Relaxed surfaces of Ba3HgIn (Pmc21)

Miller indices refer to the conventional cell with roughly a = 4.6 Å, b = 9.4 Å, c = 9.4 Å. A slab's termination, or an adsorbate's site, needn't be the most stable one. Unless it was free, the lattice is the bulk crystal's, which may come from another functional.

A (121) slab (24 Ba, 8 Hg and 8 In atoms, net moment 2.6 μB), relaxed in r2SCAN+rVV10 with the first 18 atoms held:
40
Lattice="10.7223 0 0 -3.9194 12.5589 0 0 0 27.1398" pbc="T T F"
In 1.623 9.914 11.115
In 9.924 0.382 11.215
Ba 2.857 6.522 11.497
Ba 2.357 2.25 11.56
Ba -1.938 10.549 11.691
Ba 6.362 0.871 11.918
Hg 5.712 4.322 11.852
Hg -0.629 7.303 11.992
Ba 4.778 10.015 13.013
Ba 7.238 6.667 14.127
In 3.583 0.09 14.229
In 7.964 3.116 14.329
Ba 0.897 9.256 14.611
Ba 0.397 4.985 14.673
Ba 0.021 0.725 14.804
Ba 4.403 3.605 15.032
Hg 3.753 7.057 14.966
Hg -2.588 10.038 15.105
Ba -0.161 1.939 7.857
In 3.378 7.363 8.261
Ba 0.158 12.254 8.349
Ba 4.851 4.099 8.377
Ba -0.038 7.807 8.632
Ba 4.073 10.857 8.627
In -3.213 11.243 8.736
Hg 7.249 1.697 8.804
Hg 1.466 4.694 9.07
Ba 6.647 7.654 9.703
Ba 9.041 4.072 10.976
Ba 6.656 0.223 16.342
Ba 5.292 9.31 17.221
In 1.761 2.772 17.331
In 6.116 5.723 17.428
Ba -1.245 11.95 17.681
Ba 8.952 3.444 17.831
Hg 1.582 9.639 17.82
Hg 9.944 0.114 17.971
Ba 2.53 6.216 18.028
Ba -1.696 7.805 17.96
Ba 4.759 3.055 19.342

A (011) slab (12 Ba, 4 Hg and 4 In atoms, net moment 0.5 μB), relaxed in r2SCAN+rVV10 with the first 6 atoms held:
20
Lattice="4.584 0 0 0 13.5275 0 0 0 29.2099" pbc="T T F"
In 0 8.183 13.07
Ba 2.292 1.421 13.474
Ba 0 11.515 14.549
Ba 0 4.861 14.661
Ba 2.292 8.228 15.971
Hg 0 1.25 16.273
Ba 0 11.567 7.933
Ba 2.292 1.852 9.374
Hg 0 8.604 9.748
Ba 2.292 6.125 10.992
In 0 13.272 11.11
Ba 2.292 10.489 11.322
Hg 0 3.364 11.467
Ba 2.292 3.462 17.842
Hg 0 9.931 17.944
In 0 6.312 18.189
Ba 2.292 12.628 18.299
In 0 1.483 19.644
Ba 2.292 8.355 20.059
Ba 0 4.555 21.303

A (011) slab (12 Ba, 4 Hg and 4 In atoms, net moment 0.5 μB), relaxed in r2SCAN+rVV10 with the first 7 atoms held:
20
Lattice="4.584 0 0 0 13.5275 0 0 0 28.0129" pbc="T T F"
In 0 8.183 11.76
Ba 2.292 1.421 12.164
Ba 0 11.515 13.239
Ba 0 4.861 13.352
Ba 2.292 8.228 14.661
Hg 0 1.25 14.964
Ba 2.292 3.351 16.599
Ba 2.292 1.553 8.128
Hg 0 8.107 8.443
Ba 2.292 10.435 9.591
Ba 2.292 5.91 9.785
In 0 13.178 9.982
Hg 0 3.192 10.139
Ba 2.292 12.534 16.728
In 0 6.191 16.867
Hg 0 9.81 16.984
In 0 1.2 18.317
Ba 2.292 8.022 18.863
Ba 0 4.229 20.008
Ba 0 11.803 20.165

A (012) slab (18 Ba, 6 Hg and 6 In atoms, net moment 0.2 μB), relaxed in r2SCAN+rVV10 with the first 13 atoms held:
30
Lattice="4.584 0 0 0 21.2156 0 0 0 28.5652" pbc="T T F"
Ba 2.292 4.741 12.014
Ba 0 8.38 12.043
Ba 2.292 11.99 12.211
Ba 2.292 16.795 12.757
Hg 0 14.169 13.741
In 0 19.415 13.787
Ba 0 1.829 14.127
Hg 0 5.471 14.722
In 0 10.771 14.795
Ba 2.292 7.984 15.602
Ba 2.292 13.134 16.325
Ba 0 16.774 16.354
Ba 2.292 20.383 16.522
Ba 2.292 3.665 8.195
Ba 2.292 8.396 8.365
Hg 0 5.886 9.503
Ba 0 14.57 9.548
In 0 10.95 9.58
In 0 2.322 10.52
Hg 0 17.983 10.57
Ba 2.292 20.741 10.936
Ba 2.292 3.955 17.115
In 0 6.58 18.016
Hg 0 1.398 18.267
Ba 0 10.211 18.537
Hg 0 14.017 18.752
In 0 19.034 19.115
Ba 2.292 16.477 20.073
Ba 2.292 0.064 20.573
Ba 0 4.162 20.586

A (112) slab (24 Ba, 8 Hg and 8 In atoms, net moment 0.4 μB), relaxed in r2SCAN+rVV10 with the first 18 atoms held:
40
Lattice="10.4904 0 0 4.0061 12.7263 0 0 0 27.3395" pbc="T T F"
In 11.738 4.666 11.288
Hg 7.521 7.788 11.255
Ba 4.292 2.675 11.536
Ba 8.758 11.161 11.567
Ba 4.148 6.921 11.711
Hg 7.45 0.817 11.97
In 5.237 10.404 12.023
Ba 8.217 4.337 12.108
Ba 10.68 7.658 13.159
Ba 12.827 11.182 14.181
In 9.735 1.994 14.429
Hg 5.518 5.116 14.395
Ba 2.289 0.003 14.676
Ba 6.755 8.489 14.708
Ba 2.145 4.249 14.851
Hg 9.453 10.871 15.11
Ba 6.214 1.665 15.249
In 3.234 7.732 15.164
Ba 1.616 3.158 7.801
Ba 5.847 5.138 8.157
Ba 6.819 0.892 8.392
Hg 9.451 10.478 8.43
Ba 6.139 9.698 8.677
In 2.628 6.344 8.828
Ba 9.723 6.866 8.795
In 3.363 0.34 8.981
Hg 8.931 3.466 8.961
Ba 12.61 9.906 9.831
Ba 10.723 1.011 10.978
Ba 8.622 4.903 16.526
Ba 10.937 8.411 17.372
Hg 3.513 2.439 17.531
In 11.738 12.1 17.6
Ba 4.68 5.767 17.742
Hg 7.376 8.155 17.924
Ba 10.662 1.523 17.954
Ba 4.152 9.984 17.977
In 11.81 4.868 18.206
Ba 8.249 11.639 18.178
Ba 6.42 2.071 19.489

A (010) slab (12 Ba, 4 Hg and 4 In atoms, net moment 0.2 μB), relaxed in r2SCAN+rVV10:
20
Lattice="4.584 0 0 0 9.6931 0 0 0 33.0459" pbc="T T F"
Ba 2.292 8.705 7.933
Hg 0 1.479 8.568
Ba 0 4.842 9.364
In 0 8.241 10.595
Ba 2.292 1.5 11.086
Ba 2.292 6.303 12.746
In 0 3.525 12.89
Ba 0 9.593 14.123
Hg 0 5.939 15.438
Ba 2.292 3.16 15.69
Ba 2.292 8.007 17.356
Hg 0 1.093 17.608
Ba 0 4.747 18.923
In 0 8.372 20.156
Ba 2.292 1.456 20.299
Ba 2.292 6.347 21.96
In 0 3.394 22.451
Ba 0 9.689 23.682
Hg 0 6.325 24.478
Ba 2.292 3.858 25.113

A (021) slab (18 Ba, 6 Hg and 6 In atoms, net moment 0.9 μB), relaxed in r2SCAN+rVV10 with the first 12 atoms held:
30
Lattice="4.584 0 0 0 21.5606 0 0 0 28.2625" pbc="T T F"
Ba 2.292 19.569 11.878
Ba 2.292 12.406 12.142
Ba 2.292 7.166 12.452
In 0 9.881 13.479
In 0 4.557 13.615
Ba 0 0.903 14.085
Hg 0 18.529 14.483
Hg 0 13.232 14.673
Ba 2.292 15.923 15.461
Ba 0 7.257 16.064
Ba 2.292 10.854 16.12
Ba 2.292 3.69 16.384
Ba 2.292 15.945 8.142
Ba 2.292 20.969 8.148
In 0 18.521 9.226
In 0 13.357 9.469
Ba 0 9.694 9.724
Hg 0 6.041 10.241
Hg 0 0.426 10.536
Ba 2.292 3.206 10.931
Ba 0 15.982 11.839
Ba 2.292 20.036 16.773
In 0 17.38 17.8
In 0 1.151 17.918
Ba 0 13.742 18.419
Hg 0 9.895 18.533
Hg 0 4.825 18.805
Ba 2.292 7.328 19.782
Ba 2.292 2.616 20.278
Ba 0 19.967 20.274

A (013) slab (24 Ba, 8 Hg and 8 In atoms, net moment 1.6 μB), relaxed in r2SCAN+rVV10 with the first 20 atoms held:
40
Lattice="4.584 0 0 0 29.9213 0 0 0 26.4938" pbc="T T F"
In 0 12.449 10.957
Ba 2.292 27.043 11.128
Ba 2.292 22.209 11.281
Ba 0 3.504 11.583
Hg 0 7.194 11.648
Ba 0 18.613 11.634
In 0 29.784 11.77
Ba 2.292 15.008 12.13
Ba 2.292 9.807 12.156
Hg 0 24.586 12.48
In 0 21.376 14.014
Ba 2.292 6.049 14.185
Ba 2.292 1.215 14.337
Ba 0 12.431 14.64
Hg 0 16.121 14.704
Ba 0 27.541 14.691
In 0 8.79 14.827
Ba 2.292 18.734 15.213
Ba 2.292 23.935 15.187
Hg 0 3.592 15.537
Ba 2.292 18.209 7.931
In 0 3.381 8.192
Ba 0 24.344 8.218
Ba 2.292 13.683 8.376
Ba 0 9.842 8.556
Ba 2.292 0.627 8.822
Hg 0 27.819 8.771
In 0 20.823 8.853
Ba 2.292 6.061 9.161
Hg 0 15.922 9.483
In 0 0.184 17.078
Ba 2.292 9.972 17.331
Hg 0 25.235 17.425
Ba 2.292 15.29 17.486
Ba 0 6.368 17.702
In 0 18.002 17.791
Ba 0 21.561 17.814
Hg 0 12.582 17.914
Ba 2.292 2.54 18.167
Ba 2.292 27.753 18.462

A (012) slab (18 Ba, 6 Hg and 6 In atoms, net moment 0.7 μB), relaxed in r2SCAN+rVV10 with the first 13 atoms held:
30
Lattice="4.584 0 0 0 21.2156 0 0 0 28.7043" pbc="T T F"
Ba 2.292 4.741 12.182
Ba 0 8.38 12.211
Ba 2.292 11.99 12.379
Ba 2.292 16.795 12.925
Hg 0 14.169 13.909
In 0 19.415 13.955
Ba 0 1.829 14.295
Hg 0 5.471 14.89
In 0 10.771 14.964
Ba 2.292 7.984 15.77
Ba 2.292 13.134 16.493
Ba 0 16.774 16.522
Ba 2.292 20.383 16.69
Ba 0 20.712 8.11
Ba 2.292 3.775 8.225
Ba 2.292 8.466 8.555
Hg 0 5.924 9.678
In 0 11.037 9.751
Ba 0 14.726 9.775
In 0 2.292 10.503
Hg 0 18.245 10.659
Ba 2.292 20.81 11.5
Ba 2.292 4.045 17.626
Hg 0 1.354 18.14
In 0 6.788 18.162
Ba 0 10.34 18.722
Hg 0 14.114 18.907
In 0 19.091 19.308
Ba 2.292 16.557 20.276
Ba 2.292 0.244 20.542

A (023) slab (24 Ba, 8 Hg and 8 In atoms, net moment 0.5 μB), relaxed in r2SCAN+rVV10 with the first 19 atoms held:
40
Lattice="4.584 0 0 0 34.3096 0 0 0 28.5087" pbc="T T F"
Ba 2.292 3.492 12.125
Hg 0 17.138 12.238
Hg 0 25.89 12.357
Ba 0 7.099 12.611
In 0 22.387 12.977
In 0 31.089 13.062
Ba 2.292 10.658 13.232
Ba 2.292 19.52 13.426
Ba 0 0.338 13.855
Ba 2.292 15.357 14.377
Ba 2.292 24.539 14.791
Hg 0 3.876 14.903
Hg 0 12.628 15.023
Ba 0 28.146 15.277
In 0 9.125 15.642
In 0 17.827 15.728
Ba 2.292 31.706 15.897
Ba 2.292 6.258 16.092
Ba 0 21.385 16.521
Ba 2.292 2.97 8.171
Ba 2.292 7.61 8.945
Hg 0 4.971 9.773
Hg 0 30.413 9.8
In 0 1.374 10.322
In 0 9.979 10.491
Ba 2.292 32.919 10.493
Ba 2.292 23.856 10.763
Ba 0 13.577 11.026
Ba 2.292 28.489 11.524
Ba 2.292 1.99 17.054
Ba 2.292 11.274 17.288
Hg 0 25.15 17.308
Ba 0 15.13 17.892
Hg 0 33.642 17.936
In 0 4.447 18.211
In 0 30.058 18.308
Ba 2.292 27.411 18.944
Ba 0 7.81 19.187
Ba 2.292 32.052 20.077
Ba 0 1.812 20.525
